Relaxed structures: I4/mmm Sr2TiO4(001) on Fm-3m PbSe(100)

5 cells of Sr2TiO4(001) on 4 of PbSe(100), with [120] along [011]; the film is strained by +0.1% and +0.1% in the plane and +0.1% along its normal. The learned potential PET-MAD placed the film on the substrate, for up to three pairs of terminations. DFT then relaxed up to 6 Å on each side of the interface, with the rest of the substrate held and the rest of the film rigid, and the same atoms of each slab alone.

The interface (60 O, 32 Pb, 32 Se, 30 Sr and 15 Ti atoms), relaxed in r2SCAN+rVV10:
169
Lattice="8.6904 0 0 0 8.6904 0 0 0 56" pbc="T T F"
Pb 2.167 2.171 7.517
Pb 6.513 2.171 7.517
Se 4.343 4.338 7.496
Se 8.688 4.338 7.496
Pb 2.167 6.516 7.517
Pb 6.513 6.516 7.517
Se 4.343 8.683 7.496
Se 8.688 8.683 7.496
Pb 4.342 0 10.394
Pb 8.687 0 10.394
Se 2.168 2.169 10.401
Se 6.513 2.169 10.401
Pb 4.342 4.345 10.394
Pb 8.687 4.345 10.394
Se 2.168 6.514 10.401
Se 6.513 6.514 10.401
Se 0 0 13.603
Se 4.345 0 13.603
Pb 2.173 2.173 13.603
Pb 6.518 2.173 13.603
Se 0 4.345 13.603
Se 4.345 4.345 13.603
Pb 2.173 6.518 13.603
Pb 6.518 6.518 13.603
Pb 0 0 16.675
Pb 4.345 0 16.675
Se 2.173 2.173 16.675
Se 6.518 2.173 16.675
Pb 0 4.345 16.675
Pb 4.345 4.345 16.675
Se 2.173 6.518 16.675
Se 6.518 6.518 16.675
Se 0 0 19.748
Se 4.345 0 19.748
Pb 2.173 2.173 19.748
Pb 6.518 2.173 19.748
Se 0 4.345 19.748
Se 4.345 4.345 19.748
Pb 2.173 6.518 19.748
Pb 6.518 6.518 19.748
Pb 0 0 22.82
Pb 4.345 0 22.82
Se 2.173 2.173 22.82
Se 6.518 2.173 22.82
Pb 0 4.345 22.82
Pb 4.345 4.345 22.82
Se 2.173 6.518 22.82
Se 6.518 6.518 22.82
Se 8.689 8.673 25.844
Se 4.345 4.33 25.935
Pb 2.109 2.12 25.972
Pb 6.557 2.096 25.992
Se 8.686 4.326 25.998
Pb 6.573 6.548 25.981
Pb 2.131 6.563 25.962
Se 4.335 8.674 26
Pb 4.362 4.356 28.712
Pb 4.304 0.061 28.846
Pb 0.041 4.347 28.84
Se 6.47 2.114 28.947
Se 2.159 2.178 28.937
Se 2.18 6.496 28.928
Se 6.544 6.463 28.941
Pb 8.666 8.615 29.333
O 8.652 8.549 31.59
O 3.518 1.52 32.025
O 6.932 3.378 32.042
O 1.674 4.97 32.024
O 5.107 6.772 32.037
Sr 6.07 0.742 32.095
Sr 0.873 2.428 32.089
Sr 7.73 5.929 32.091
Sr 2.564 7.6 32.084
Sr 4.312 4.159 32.169
O 1.675 0.674 33.877
Ti 3.447 1.547 33.911
O 7.803 1.536 33.883
Ti 6.928 3.31 33.92
Ti 1.689 5.034 33.907
O 0.811 6.805 33.868
Ti 5.17 6.786 33.915
O 6.943 7.665 33.871
O 5.183 2.43 33.965
O 2.572 3.29 33.953
O 8.655 4.169 33.993
O 6.044 5.044 33.979
O 3.429 5.902 33.967
O 4.309 8.51 33.991
Ti 8.656 8.518 34.083
Sr 5.99 0.719 35.786
Sr 0.861 2.49 35.785
Sr 4.306 4.169 35.782
Sr 7.76 5.853 35.787
Sr 2.627 7.618 35.785
O 8.655 8.51 35.925
O 3.409 1.54 35.953
O 6.936 3.268 35.961
O 1.681 5.065 35.953
O 5.205 6.796 35.96
O 6.046 0.692 38.25
O 0.832 2.43 38.25
O 4.308 4.168 38.25
O 7.784 5.906 38.25
O 2.57 7.644 38.25
Sr 3.44 1.562 38.407
Sr 6.916 3.3 38.407
Sr 1.702 5.038 38.407
Sr 5.178 6.776 38.407
Sr 8.654 8.514 38.407
O 1.7 0.692 40.24
Ti 6.046 0.693 40.24
O 7.784 1.561 40.24
Ti 0.832 2.431 40.24
O 5.177 2.43 40.24
O 2.57 3.3 40.24
Ti 4.308 4.169 40.24
O 8.653 4.168 40.24
O 6.046 5.038 40.24
O 3.438 5.906 40.24
Ti 7.785 5.907 40.24
O 0.832 6.776 40.24
Ti 2.57 7.645 40.24
O 6.915 7.644 40.24
O 4.308 8.514 40.24
Sr 3.44 1.562 42.072
Sr 6.916 3.3 42.072
Sr 1.702 5.038 42.072
Sr 5.178 6.776 42.072
Sr 8.654 8.514 42.072
O 6.046 0.693 42.23
O 0.832 2.431 42.23
O 4.308 4.169 42.23
O 7.785 5.907 42.23
O 2.57 7.645 42.23
O 3.431 1.559 44.542
O 6.907 3.297 44.542
O 1.693 5.035 44.542
O 5.169 6.773 44.542
O 8.646 8.511 44.542
Sr 6.05 0.695 44.697
Sr 0.836 2.433 44.697
Sr 4.312 4.171 44.697
Sr 7.788 5.909 44.697
Sr 2.574 7.647 44.697
O 1.696 0.691 46.539
O 7.779 1.561 46.541
O 5.172 2.429 46.539
O 2.565 3.299 46.541
O 8.648 4.167 46.539
O 6.041 5.037 46.541
O 3.434 5.905 46.539
O 0.827 6.775 46.541
O 6.91 7.643 46.539
O 4.303 8.513 46.541
Ti 3.444 1.565 46.553
Ti 6.92 3.304 46.553
Ti 1.706 5.042 46.553
Ti 5.182 6.78 46.553
Ti 8.658 8.518 46.553
Sr 6.053 0.697 48.323
Sr 0.839 2.435 48.323
Sr 4.315 4.173 48.323
Sr 7.791 5.911 48.323
Sr 2.577 7.649 48.323
O 3.429 1.558 48.492
O 6.906 3.296 48.492
O 1.691 5.034 48.492
O 5.168 6.772 48.492
O 8.644 8.51 48.492

The strained slab of I4/mmm Sr2TiO4(001) alone (60 O, 30 Sr and 15 Ti atoms), relaxed in r2SCAN+rVV10:
105
Lattice="8.6904 0 0 0 8.6904 0 0 0 30.24" pbc="T T F"
O 3.438 1.556 6.875
O 6.916 3.293 6.875
O 1.701 5.034 6.874
O 5.178 6.771 6.875
O 8.654 8.509 6.875
Sr 6.049 0.695 7.045
Sr 0.833 2.431 7.045
Sr 4.31 4.171 7.045
Sr 7.786 5.91 7.045
Sr 2.57 7.647 7.045
O 1.701 0.69 8.827
Ti 3.441 1.563 8.816
O 7.785 1.558 8.827
O 5.177 2.428 8.826
O 2.571 3.297 8.826
Ti 6.917 3.301 8.816
O 8.654 4.166 8.826
Ti 1.702 5.038 8.816
O 6.047 5.035 8.826
O 3.44 5.904 8.826
O 0.833 6.773 8.827
Ti 5.178 6.777 8.816
O 6.916 7.642 8.827
O 4.309 8.511 8.827
Ti 8.655 8.515 8.818
Sr 6.048 0.693 10.674
Sr 0.834 2.431 10.674
Sr 4.31 4.169 10.674
Sr 7.786 5.907 10.674
Sr 2.572 7.644 10.674
O 3.439 1.559 10.824
O 6.915 3.296 10.824
O 1.702 5.034 10.824
O 5.178 6.771 10.824
O 8.654 8.51 10.824
O 6.049 0.691 13.13
O 0.834 2.429 13.13
O 4.31 4.167 13.13
O 7.787 5.905 13.13
O 2.572 7.643 13.13
Sr 3.442 1.561 13.288
Sr 6.918 3.299 13.288
Sr 1.704 5.037 13.288
Sr 5.18 6.775 13.288
Sr 8.656 8.513 13.288
O 1.703 0.691 15.12
Ti 6.049 0.692 15.121
O 7.787 1.56 15.12
Ti 0.835 2.43 15.121
O 5.179 2.429 15.12
O 2.573 3.299 15.12
Ti 4.311 4.168 15.121
O 8.655 4.167 15.12
O 6.049 5.037 15.12
O 3.441 5.905 15.12
Ti 7.787 5.906 15.121
O 0.834 6.775 15.12
Ti 2.573 7.644 15.121
O 6.917 7.643 15.12
O 4.311 8.513 15.12
Sr 3.442 1.561 16.953
Sr 6.918 3.299 16.953
Sr 1.704 5.037 16.953
Sr 5.18 6.775 16.953
Sr 8.656 8.513 16.953
O 6.049 0.692 17.111
O 0.835 2.43 17.111
O 4.311 4.168 17.111
O 7.787 5.906 17.111
O 2.573 7.644 17.111
O 3.434 1.558 19.423
O 6.91 3.296 19.423
O 1.696 5.034 19.423
O 5.172 6.772 19.423
O 8.648 8.51 19.423
Sr 6.052 0.694 19.578
Sr 0.838 2.432 19.578
Sr 4.314 4.17 19.578
Sr 7.79 5.908 19.578
Sr 2.576 7.646 19.578
O 1.698 0.69 21.42
Ti 3.446 1.564 21.434
O 7.782 1.56 21.421
O 5.174 2.428 21.42
O 2.567 3.298 21.421
Ti 6.923 3.303 21.434
O 8.65 4.166 21.42
Ti 1.708 5.041 21.434
O 6.044 5.036 21.421
O 3.436 5.904 21.42
O 0.829 6.774 21.421
Ti 5.184 6.779 21.434
O 6.912 7.642 21.42
O 4.306 8.512 21.421
Ti 8.661 8.517 21.434
Sr 6.056 0.696 23.204
Sr 0.841 2.434 23.204
Sr 4.317 4.172 23.204
Sr 7.794 5.91 23.204
Sr 2.579 7.648 23.204
O 3.432 1.557 23.373
O 6.908 3.295 23.373
O 1.694 5.033 23.373
O 5.17 6.771 23.373
O 8.646 8.509 23.373
